Relaxed surfaces of Th2ZnCdAs2N2 (P2/m)

Miller indices refer to the conventional cell with roughly a = 7.1 Å, b = 4.1 Å, c = 11.2 Å, beta = 102.3°. A slab's termination, or an adsorbate's site, needn't be the most stable one. Unless it was free, the lattice is the bulk crystal's, which may come from another functional.

A (001) slab (4 As, 2 Cd, 4 N, 4 Th and 2 Zn atoms), relaxed in r2SCAN+rVV10:
16
Lattice="4.1097 0 0 0 7.145 0 0 0 24.5304" pbc="T T F"
Cd 2.055 5.944 7.894
Zn 0 2.381 8.199
As 2.055 3.503 8.574
As 0 0.067 8.654
Th 2.055 1.185 10.834
Th 0 4.766 10.833
N 0 2.389 11.37
N 2.055 5.95 11.368
N 2.055 1.195 13.163
N 0 4.756 13.16
Th 0 2.379 13.698
Th 2.055 5.96 13.696
As 0 7.078 15.877
As 2.055 3.642 15.957
Zn 0 4.764 16.332
Cd 2.055 1.201 16.636

A (10-1) slab (8 As, 4 Cd, 8 N, 8 Th and 4 Zn atoms), relaxed in r2SCAN+rVV10:
32
Lattice="4.1097 0 0 0 11.8025 0 0 0 27.298" pbc="T T F"
N 2.055 10.561 8.23
As 0 3.037 8.337
Cd 2.055 4.593 8.263
As 2.055 7.161 8.627
Th 0 9.632 8.789
Th 2.055 0.804 9.035
Zn 0 6.357 9.672
N 0 11.711 9.868
Zn 0 3.114 10.852
N 0 9.081 11.152
As 2.055 1.913 11.79
As 0 5.64 11.966
Th 2.055 8.12 11.96
Th 0 11.222 12.159
Cd 2.055 4.384 12.894
N 2.055 10.237 12.977
N 2.055 7.61 14.321
Cd 2.055 1.661 14.404
Th 0 6.625 15.139
As 0 0.404 15.332
Th 2.055 9.727 15.338
As 2.055 4.132 15.508
N 0 8.766 16.146
Zn 0 2.931 16.446
N 0 6.136 17.43
Zn 0 11.49 17.626
Th 2.055 5.241 18.263
Th 0 8.215 18.509
As 2.055 10.686 18.671
Cd 2.055 1.451 19.035
As 0 3.008 18.961
N 2.055 7.286 19.068

A (001) slab (8 As, 4 Cd, 8 N, 8 Th and 4 Zn atoms), relaxed in r2SCAN+rVV10 with the first 20 atoms held:
32
Lattice="4.1097 0 0 0 7.145 0 0 0 35.3324" pbc="T T F"
N 0 2.388 11.386
N 2.055 5.952 11.362
N 0 4.757 13.144
N 2.055 1.193 13.168
Th 0 2.384 13.703
Th 2.055 5.956 13.692
As 2.055 3.666 15.841
As 0 7.036 15.859
Cd 2.055 1.196 16.72
Zn 0 4.758 16.72
Cd 2.055 3.559 18.612
Zn 0 7.142 18.612
As 2.055 1.09 19.492
As 0 4.865 19.474
Th 0 2.372 21.629
Th 2.055 5.945 21.641
N 2.055 3.562 22.164
N 0 7.143 22.188
N 0 2.368 23.946
N 2.055 5.949 23.97
Cd 2.055 5.944 7.898
Zn 0 2.381 8.188
As 2.055 3.501 8.573
As 0 0.07 8.655
Th 2.055 1.186 10.839
Th 0 4.765 10.828
Th 2.055 3.57 24.494
Th 0 7.136 24.504
As 0 4.686 26.678
As 2.055 1.255 26.76
Zn 0 2.375 27.145
Cd 2.055 5.957 27.434
